Relaxed point defects in Zn5Se4S (I-4)

Each is one defect in a periodic cell, named by the atoms that it adds and removes. Nearby atoms may have rearranged, and its site needn't be the most stable one. Unless it was free, the lattice is the bulk crystal's, which may come from another functional.

One Zn vacancy (S6Se24Zn29, net moment 0.8 μB), relaxed in r2SCAN:
59
Lattice="4.4347 4.4347 -8.4134 -8.8693 0 -5.609 -17.7387 8.8693 0" pbc="T T T"
Zn -20.457 12.462 -12.673
Zn -6.124 5.358 -12.642
Zn -9.721 7.154 -12.571
Zn -13.312 8.857 -12.629
Zn -16.876 10.575 -12.562
Se -7.07 3.56 -11.224
Se -21.281 10.661 -11.216
Zn -7.085 7.991 -9.916
Zn -19.455 9.712 -9.871
Zn -10.573 9.717 -9.871
Zn -5.293 2.72 -9.757
Zn -8.867 4.439 -9.806
Zn -0.003 4.45 -9.815
Zn -12.464 6.151 -9.757
Zn -3.645 6.187 -9.796
Zn -16.053 7.94 -9.823
Zn -14.159 11.587 -9.753
S -4.446 4.441 -8.412
Se -7.96 6.232 -8.413
Se -11.502 7.965 -8.406
Se -15.099 9.749 -8.417
Se -23.972 9.769 -8.406
Se -18.63 11.512 -8.413
Se -9.76 11.509 -8.407
Zn -2.719 3.586 -7.071
Zn -15.092 5.318 -7.114
Zn -11.575 3.638 -7.04
Zn -6.182 5.231 -7.025
Zn -18.522 7.128 -6.995
Zn -22.168 8.867 -7.013
Zn -13.304 8.861 -7.009
Zn -16.871 10.596 -6.953
Zn -7.993 1.783 -6.907
Zn -9.732 7.096 -6.92
S -8.872 0.009 -5.611
Se -12.403 1.801 -5.612
Se -3.561 1.803 -5.607
Se -10.572 5.275 -5.561
Se -1.795 5.331 -5.61
Se -14.188 7.06 -5.61
Se -5.341 7.07 -5.605
S -17.734 8.873 -5.606
S -8.865 8.857 -5.605
Se -7.182 3.598 -5.539
Zn -16.011 8.009 -4.257
Zn -19.464 9.735 -4.263
Zn -5.361 2.752 -4.182
Zn -12.381 6.119 -4.189
Se -9.714 2.731 -2.873
Se -8.04 6.129 -2.871
Se -6.238 0.904 -2.801
Se -0.895 2.644 -2.798
S -13.289 4.432 -2.806
S -4.45 4.437 -2.8
Se -16.845 6.219 -2.799
Se -20.382 7.977 -2.806
Se -11.506 7.965 -2.803
Se -7.079 3.542 -0.008
Se -10.66 5.331 -0.01
